Relaxed surfaces of Sc2Pt2In (P4/mbm)

Miller indices refer to the conventional cell with roughly a = 7.5 Å, c = 3.4 Å. A slab's termination, or an adsorbate's site, needn't be the most stable one. Unless it was free, the lattice is the bulk crystal's, which may come from another functional.

A (201) slab with C added as an adsorbate (CIn6Pt12Sc12), relaxed in RPBE with the first 16 atoms held:
31
Lattice="7.6726 0 0 0 10.2316 0 0 0 21.3204" pbc="T T F"
Pt 6.502 1.236 6.47
Pt 5.006 6.351 6.47
Sc 4.995 3.565 6.565
Sc 6.513 8.681 6.565
In 3.827 0.445 6.798
In 0.009 5.561 6.798
Sc 1.293 2.496 7.409
Pt 2.736 4.826 7.438
Sc 2.543 7.612 7.409
Pt 1.1 9.941 7.438
Pt 6.648 3.45 8.659
Pt 4.861 8.566 8.659
Sc 6.435 0.632 9.037
Sc 5.074 5.747 9.037
In 3.836 2.721 9.41
In 0 7.837 9.41
Sc 1.302 4.814 9.794
Sc 2.634 9.973 9.76
Pt 1.041 2.019 10.142
Pt 2.785 7.124 10.156
Pt 6.631 5.686 11.272
Pt 4.973 0.599 11.363
Sc 6.341 2.966 11.405
Sc 5.166 7.991 11.548
In 0.022 10.171 12.025
Sc 2.772 1.886 12.263
In 3.916 5.068 12.307
C 3.272 7.297 12.328
Pt 2.593 9.325 12.314
Pt 1.138 4.077 12.351
Sc 1.183 6.829 12.48

A (201) slab with C added as an adsorbate (CIn6Pt12Sc12), relaxed in RPBE with the first 16 atoms held:
31
Lattice="7.6726 0 0 0 10.2316 0 0 0 21.3204" pbc="T T F"
Pt 6.502 1.236 6.47
Pt 5.006 6.351 6.47
Sc 4.995 3.565 6.565
Sc 6.513 8.681 6.565
In 3.827 0.445 6.798
In 0.009 5.561 6.798
Sc 1.293 2.496 7.409
Pt 2.736 4.826 7.438
Sc 2.543 7.612 7.409
Pt 1.1 9.941 7.438
Pt 6.648 3.45 8.659
Pt 4.861 8.566 8.659
Sc 6.435 0.632 9.037
Sc 5.074 5.747 9.037
In 3.836 2.721 9.41
In 0 7.837 9.41
Sc 1.234 4.781 9.827
Sc 2.636 9.903 9.801
Pt 1.047 1.932 10.057
Pt 2.826 7.076 10.101
Sc 6.476 3.063 11.439
Pt 6.603 5.87 11.353
Sc 5.072 8.1 11.433
Pt 4.97 0.657 11.494
C 4.386 2.713 11.784
In 7.628 10.103 11.958
In 3.901 4.982 12.113
Sc 1.239 7.091 12.239
Sc 2.484 2.019 12.332
Pt 2.654 9.39 12.368
Pt 1.118 4.414 12.468
